Relaxed point defects in ZnGeP2 (Pna21)

Each is one defect in a periodic cell, named by the atoms that it adds and removes. Nearby atoms may have rearranged, and its site needn't be the most stable one. Unless it was free, the lattice is the bulk crystal's, which may come from another functional.

One Zn vacancy (Ge16P32Zn15, net moment 0.5 μB), relaxed in r2SCAN:
63
Lattice="-6.5856 -7.6731 6.3048 0 -15.3462 12.6096 13.1711 15.3462 0" pbc="T T T"
P 3.786 2.895 2.338
P 10.377 10.559 2.35
Ge -0.522 -0.964 3.147
Zn 2.712 0.956 3.151
Ge 6.06 6.705 3.15
Zn 9.307 8.614 3.161
P -3.882 -6.708 5.53
P -0.606 -4.792 5.527
P 2.799 -2.89 5.501
P -0.537 -0.967 5.5
P 2.734 0.929 5.524
P 5.996 2.869 5.521
P 9.375 4.788 5.492
P 6.072 6.716 5.499
Ge 0.502 -6.702 6.307
Ge -2.833 -4.757 6.289
Zn 0.58 -2.887 6.306
Zn 3.971 -0.99 6.295
Ge 7.068 0.925 6.286
Ge 3.797 2.862 6.303
Zn 7.162 4.784 6.311
Zn 10.458 6.725 6.311
P 3.813 -4.792 8.639
P 7.084 0.946 8.641
P -6.005 -10.549 8.678
P -2.703 -8.634 8.68
P 0.503 -6.72 8.656
P 0.584 -2.871 8.676
P 3.896 -0.966 8.67
P 10.402 2.884 8.656
Ge 2.792 -2.869 9.443
Ge 6.109 -1.018 9.439
Ge -3.802 -10.54 9.456
Ge -0.511 -8.632 9.516
Zn 2.72 -6.712 9.466
Zn -0.591 -4.787 9.459
Zn 9.295 0.951 9.453
Zn 6.004 2.874 9.466
P -3.881 -14.379 11.824
P 2.61 -10.557 11.837
P -0.368 -8.765 11.844
P 2.703 -6.707 11.835
P 6.02 -4.798 11.806
P 9.36 -2.891 11.801
P 6.08 -0.957 11.799
P -0.513 -12.375 11.883
Ge 0.487 -14.343 12.586
Ge -2.725 -12.487 12.586
Zn 3.809 -8.668 12.608
Ge 7.101 -6.717 12.606
Ge 3.819 -4.808 12.605
Zn 7.159 -2.88 12.629
Zn 10.442 -0.958 12.614
P 0.597 -10.519 14.807
P 0.499 -14.387 14.945
P -6.011 -18.209 14.981
P -2.724 -16.319 14.987
P 3.862 -8.649 14.98
P 7.087 -6.713 14.962
Zn -0.537 -12.396 15.721
Ge 2.713 -10.545 15.748
Ge -3.821 -18.222 15.808
Zn 6.019 -4.776 15.83
